Relaxed structures from a DFT study of the step Cl* + H* → HCl(g) (at the two atoms of one dimer (Si-Cl and Ge-H)) on otherwise clean Si(001)-2×1

They can include metastable forms, forms that only their symmetry keeps from distorting, and reference structures, such as a clean host or a free molecule. Many lattices were held, and may come from another functional. Learned potentials proposed many of the starting structures, and made any amorphous part.

A slab (1 Cl, 1 Ge, 33 H and 111 Si atoms), relaxed in r2SCAN+rVV10 with the first 64 atoms held:
146
Lattice="15.3748 0 0 0 15.3748 0 0 0 21" pbc="T T F"
H 1.922 0.789 4.75
H 5.766 0.789 4.75
H 9.609 0.789 4.75
H 13.453 0.789 4.75
H 1.922 3.055 4.75
H 5.766 3.055 4.75
H 9.609 3.055 4.75
H 13.453 3.055 4.75
H 1.922 4.633 4.75
H 5.766 4.633 4.75
H 9.609 4.633 4.75
H 13.453 4.633 4.75
H 1.922 6.899 4.75
H 5.766 6.899 4.75
H 9.609 6.899 4.75
H 13.453 6.899 4.75
H 1.922 8.476 4.75
H 5.766 8.476 4.75
H 9.609 8.476 4.75
H 13.453 8.476 4.75
H 1.922 10.742 4.75
H 5.766 10.742 4.75
H 9.609 10.742 4.75
H 13.453 10.742 4.75
H 1.922 12.32 4.75
H 5.766 12.32 4.75
H 9.609 12.32 4.75
H 13.453 12.32 4.75
H 1.922 14.586 4.75
H 5.766 14.586 4.75
H 9.609 14.586 4.75
H 13.453 14.586 4.75
Si 1.922 1.922 5.718
Si 5.766 1.922 5.718
Si 9.609 1.922 5.718
Si 13.453 1.922 5.718
Si 1.922 5.766 5.718
Si 5.766 5.766 5.718
Si 9.609 5.766 5.718
Si 13.453 5.766 5.718
Si 1.922 9.609 5.718
Si 5.766 9.609 5.718
Si 9.609 9.609 5.718
Si 13.453 9.609 5.718
Si 1.922 13.453 5.718
Si 5.766 13.453 5.718
Si 9.609 13.453 5.718
Si 13.453 13.453 5.718
Si 0 1.922 7.077
Si 3.844 1.922 7.077
Si 7.687 1.922 7.077
Si 11.531 1.922 7.077
Si 0 5.766 7.077
Si 3.844 5.766 7.077
Si 7.687 5.766 7.077
Si 11.531 5.766 7.077
Si 0 9.609 7.077
Si 3.844 9.609 7.077
Si 7.687 9.609 7.077
Si 11.531 9.609 7.077
Si 0 13.453 7.077
Si 3.844 13.453 7.077
Si 7.687 13.453 7.077
Si 11.531 13.453 7.077
Si 3.86 0 8.436
Si 7.622 0 8.431
Si 11.544 0 8.436
Si 15.311 0 8.43
Si 3.903 3.841 8.427
Si 7.673 3.842 8.435
Si 11.587 3.844 8.437
Si 15.356 3.843 8.434
Si 3.859 7.687 8.433
Si 7.632 7.687 8.429
Si 11.56 7.687 8.427
Si 15.313 7.687 8.432
Si 3.903 11.533 8.427
Si 7.673 11.532 8.435
Si 11.587 11.53 8.437
Si 15.356 11.532 8.434
Si 1.89 0 9.689
Si 9.573 0 9.691
Si 1.951 3.843 9.687
Si 9.633 3.849 9.706
Si 1.892 7.687 9.69
Si 9.594 7.687 9.674
Si 1.951 11.532 9.687
Si 9.633 11.526 9.705
Si 5.738 0 9.893
Si 13.425 0 9.888
Si 5.79 3.834 9.879
Si 13.48 3.845 9.89
Si 5.743 7.687 9.881
Si 13.431 7.687 9.894
Si 5.789 11.54 9.879
Si 13.48 11.53 9.89
Si 1.923 1.923 11.013
Si 9.608 1.919 11.024
Si 1.924 5.764 11.014
Si 9.649 5.781 11.01
Si 1.924 9.611 11.014
Si 9.649 9.593 11.009
Si 1.923 13.452 11.014
Si 9.608 13.456 11.025
Si 5.768 1.922 11.302
Si 13.457 1.92 11.295
Si 5.751 5.757 11.275
Si 13.451 5.762 11.3
Si 5.75 9.617 11.275
Si 13.451 9.613 11.301
Si 5.768 13.452 11.302
Si 13.457 13.455 11.295
Si 0.109 1.816 12.549
Si 3.737 2.031 12.549
Si 3.738 5.654 12.549
Si 11.42 5.69 12.544
Si 7.791 5.792 12.492
Si 0.108 5.87 12.545
Si 0.108 9.504 12.545
Si 7.791 9.582 12.491
Si 3.737 9.722 12.549
Si 11.42 9.685 12.543
Si 3.738 13.345 12.549
Si 0.109 13.557 12.549
Si 7.793 1.802 12.565
Si 11.431 2.014 12.551
Si 11.431 13.362 12.551
Si 7.792 13.572 12.565
Si 2.856 0 13.282
Si 10.536 0.001 13.293
Si 0.995 3.845 13.283
Si 8.728 3.806 13.283
Si 2.863 7.688 13.281
Si 0.994 11.529 13.283
Si 8.727 11.568 13.282
Si 8.449 7.687 13.728
Ge 10.893 7.688 13.764
Si 0.633 0 14.002
Si 8.31 0 14.03
Si 3.22 3.842 14.012
Si 10.939 3.849 13.974
Si 0.638 7.687 13.997
Si 3.22 11.533 14.012
Si 10.939 11.526 13.974
H 11.362 7.688 15.227
Cl 7.609 7.69 15.626

A slab (1 Cl, 1 Ge, 33 H and 111 Si atoms), relaxed in rev-vdW-DF2 with the first 64 atoms held:
146
Lattice="15.3748 0 0 0 15.3748 0 0 0 21" pbc="T T F"
H 1.922 0.789 4.75
H 5.766 0.789 4.75
H 9.609 0.789 4.75
H 13.453 0.789 4.75
H 1.922 3.055 4.75
H 5.766 3.055 4.75
H 9.609 3.055 4.75
H 13.453 3.055 4.75
H 1.922 4.633 4.75
H 5.766 4.633 4.75
H 9.609 4.633 4.75
H 13.453 4.633 4.75
H 1.922 6.899 4.75
H 5.766 6.899 4.75
H 9.609 6.899 4.75
H 13.453 6.899 4.75
H 1.922 8.476 4.75
H 5.766 8.476 4.75
H 9.609 8.476 4.75
H 13.453 8.476 4.75
H 1.922 10.742 4.75
H 5.766 10.742 4.75
H 9.609 10.742 4.75
H 13.453 10.742 4.75
H 1.922 12.32 4.75
H 5.766 12.32 4.75
H 9.609 12.32 4.75
H 13.453 12.32 4.75
H 1.922 14.586 4.75
H 5.766 14.586 4.75
H 9.609 14.586 4.75
H 13.453 14.586 4.75
Si 1.922 1.922 5.718
Si 5.766 1.922 5.718
Si 9.609 1.922 5.718
Si 13.453 1.922 5.718
Si 1.922 5.766 5.718
Si 5.766 5.766 5.718
Si 9.609 5.766 5.718
Si 13.453 5.766 5.718
Si 1.922 9.609 5.718
Si 5.766 9.609 5.718
Si 9.609 9.609 5.718
Si 13.453 9.609 5.718
Si 1.922 13.453 5.718
Si 5.766 13.453 5.718
Si 9.609 13.453 5.718
Si 13.453 13.453 5.718
Si 0 1.922 7.077
Si 3.844 1.922 7.077
Si 7.687 1.922 7.077
Si 11.531 1.922 7.077
Si 0 5.766 7.077
Si 3.844 5.766 7.077
Si 7.687 5.766 7.077
Si 11.531 5.766 7.077
Si 0 9.609 7.077
Si 3.844 9.609 7.077
Si 7.687 9.609 7.077
Si 11.531 9.609 7.077
Si 0 13.453 7.077
Si 3.844 13.453 7.077
Si 7.687 13.453 7.077
Si 11.531 13.453 7.077
Si 3.86 0 8.447
Si 7.621 0 8.443
Si 11.543 0 8.447
Si 15.311 0 8.442
Si 3.902 3.841 8.439
Si 7.673 3.842 8.446
Si 11.587 3.844 8.449
Si 15.356 3.843 8.445
Si 3.859 7.687 8.444
Si 7.632 7.687 8.441
Si 11.561 7.687 8.438
Si 15.312 7.687 8.444
Si 3.902 11.533 8.439
Si 7.673 11.532 8.446
Si 11.587 11.53 8.449
Si 15.356 11.532 8.445
Si 1.891 0 9.713
Si 9.573 0 9.716
Si 1.949 3.843 9.712
Si 9.632 3.849 9.73
Si 1.893 7.687 9.715
Si 9.595 7.687 9.699
Si 1.95 11.531 9.712
Si 9.631 11.526 9.731
Si 5.737 0 9.912
Si 13.424 0 9.905
Si 5.79 3.833 9.896
Si 13.48 3.845 9.908
Si 5.743 7.687 9.898
Si 13.43 7.687 9.913
Si 5.79 11.541 9.896
Si 13.48 11.529 9.908
Si 1.923 1.922 11.049
Si 9.65 5.781 11.046
Si 9.65 9.593 11.045
Si 1.923 13.452 11.05
Si 9.608 1.919 11.06
Si 1.925 5.764 11.051
Si 1.925 9.611 11.05
Si 9.608 13.456 11.061
Si 5.768 1.922 11.328
Si 13.458 1.92 11.32
Si 5.748 5.756 11.299
Si 13.451 5.761 11.327
Si 5.747 9.617 11.299
Si 13.451 9.614 11.328
Si 5.768 13.452 11.327
Si 13.458 13.454 11.32
Si 7.785 5.789 12.532
Si 7.784 9.584 12.532
Si 0.104 1.806 12.592
Si 7.788 1.792 12.609
Si 3.742 2.04 12.592
Si 11.438 2.023 12.593
Si 3.744 5.645 12.593
Si 11.425 5.677 12.588
Si 0.102 5.879 12.589
Si 0.103 9.494 12.589
Si 3.743 9.731 12.593
Si 11.424 9.698 12.587
Si 3.743 13.336 12.593
Si 11.438 13.353 12.594
Si 0.103 13.567 12.592
Si 7.787 13.581 12.609
Si 2.853 0 13.326
Si 10.539 0 13.337
Si 0.994 3.844 13.328
Si 8.735 3.8 13.331
Si 2.863 7.688 13.326
Si 0.995 11.529 13.328
Si 8.734 11.573 13.33
Si 8.446 7.687 13.775
Ge 10.905 7.688 13.815
Si 0.614 -0.001 14.091
Si 8.296 0 14.115
Si 3.236 3.842 14.098
Si 10.964 3.847 14.066
Si 0.621 7.686 14.085
Si 3.237 11.534 14.099
Si 10.963 11.528 14.065
H 11.375 7.688 15.294
Cl 7.568 7.686 15.679

A slab (1 Cl, 1 Ge, 33 H and 111 Si atoms), relaxed in PBEsol with the first 64 atoms held:
146
Lattice="15.3748 0 0 0 15.3748 0 0 0 21" pbc="T T F"
H 1.922 0.789 4.75
H 5.766 0.789 4.75
H 9.609 0.789 4.75
H 13.453 0.789 4.75
H 1.922 3.055 4.75
H 5.766 3.055 4.75
H 9.609 3.055 4.75
H 13.453 3.055 4.75
H 1.922 4.633 4.75
H 5.766 4.633 4.75
H 9.609 4.633 4.75
H 13.453 4.633 4.75
H 1.922 6.899 4.75
H 5.766 6.899 4.75
H 9.609 6.899 4.75
H 13.453 6.899 4.75
H 1.922 8.476 4.75
H 5.766 8.476 4.75
H 9.609 8.476 4.75
H 13.453 8.476 4.75
H 1.922 10.742 4.75
H 5.766 10.742 4.75
H 9.609 10.742 4.75
H 13.453 10.742 4.75
H 1.922 12.32 4.75
H 5.766 12.32 4.75
H 9.609 12.32 4.75
H 13.453 12.32 4.75
H 1.922 14.586 4.75
H 5.766 14.586 4.75
H 9.609 14.586 4.75
H 13.453 14.586 4.75
Si 1.922 1.922 5.718
Si 5.766 1.922 5.718
Si 9.609 1.922 5.718
Si 13.453 1.922 5.718
Si 1.922 5.766 5.718
Si 5.766 5.766 5.718
Si 9.609 5.766 5.718
Si 13.453 5.766 5.718
Si 1.922 9.609 5.718
Si 5.766 9.609 5.718
Si 9.609 9.609 5.718
Si 13.453 9.609 5.718
Si 1.922 13.453 5.718
Si 5.766 13.453 5.718
Si 9.609 13.453 5.718
Si 13.453 13.453 5.718
Si 0 1.922 7.077
Si 3.844 1.922 7.077
Si 7.687 1.922 7.077
Si 11.531 1.922 7.077
Si 0 5.766 7.077
Si 3.844 5.766 7.077
Si 7.687 5.766 7.077
Si 11.531 5.766 7.077
Si 0 9.609 7.077
Si 3.844 9.609 7.077
Si 7.687 9.609 7.077
Si 11.531 9.609 7.077
Si 0 13.453 7.077
Si 3.844 13.453 7.077
Si 7.687 13.453 7.077
Si 11.531 13.453 7.077
Si 3.859 0 8.435
Si 7.615 0 8.43
Si 11.543 0 8.435
Si 15.305 0 8.429
Si 3.908 3.841 8.427
Si 7.673 3.842 8.434
Si 11.591 3.845 8.437
Si 15.356 3.843 8.432
Si 3.859 7.687 8.432
Si 7.626 7.687 8.428
Si 11.561 7.687 8.425
Si 15.307 7.687 8.432
Si 3.908 11.533 8.426
Si 7.674 11.532 8.434
Si 11.591 11.53 8.437
Si 15.356 11.532 8.432
Si 1.887 0 9.687
Si 9.569 0 9.689
Si 1.952 3.843 9.685
Si 9.634 3.849 9.707
Si 1.89 7.687 9.689
Si 9.593 7.687 9.671
Si 1.953 11.532 9.685
Si 9.634 11.526 9.707
Si 5.733 0 9.892
Si 13.421 0 9.886
Si 5.793 3.833 9.877
Si 13.483 3.845 9.889
Si 5.739 7.687 9.88
Si 13.427 7.687 9.894
Si 5.793 11.541 9.877
Si 13.483 11.53 9.889
Si 1.923 1.922 11.015
Si 9.609 1.918 11.026
Si 1.924 5.763 11.016
Si 9.648 5.783 11.012
Si 1.924 9.611 11.015
Si 9.648 9.591 11.011
Si 1.924 13.452 11.016
Si 9.609 13.457 11.028
Si 5.768 1.921 11.298
Si 13.458 1.92 11.289
Si 5.747 5.756 11.268
Si 13.45 5.762 11.296
Si 5.746 9.618 11.268
Si 13.45 9.613 11.297
Si 5.768 13.453 11.297
Si 13.459 13.455 11.289
Si 0.106 1.798 12.546
Si 3.74 2.047 12.546
Si 11.437 2.03 12.547
Si 3.74 5.637 12.547
Si 11.422 5.676 12.543
Si 7.785 5.793 12.487
Si 0.104 5.886 12.541
Si 0.105 9.487 12.541
Si 7.784 9.58 12.487
Si 3.739 9.739 12.547
Si 11.421 9.7 12.542
Si 3.741 13.329 12.547
Si 11.438 13.347 12.548
Si 0.106 13.574 12.547
Si 7.79 1.782 12.563
Si 7.789 13.591 12.564
Si 2.839 0.001 13.233
Si 10.525 0.001 13.247
Si 1.009 3.844 13.234
Si 8.753 3.796 13.227
Si 2.848 7.688 13.23
Si 1.009 11.529 13.234
Si 8.751 11.577 13.227
Si 8.462 7.686 13.722
Ge 10.901 7.688 13.747
Si 0.632 -0.001 14.028
Si 3.218 3.842 14.035
Si 10.947 3.848 14
Si 0.638 7.687 14.019
Si 3.218 11.534 14.036
Si 10.945 11.527 13.998
Si 8.315 -0.001 14.055
H 11.356 7.688 15.225
Cl 7.647 7.684 15.637
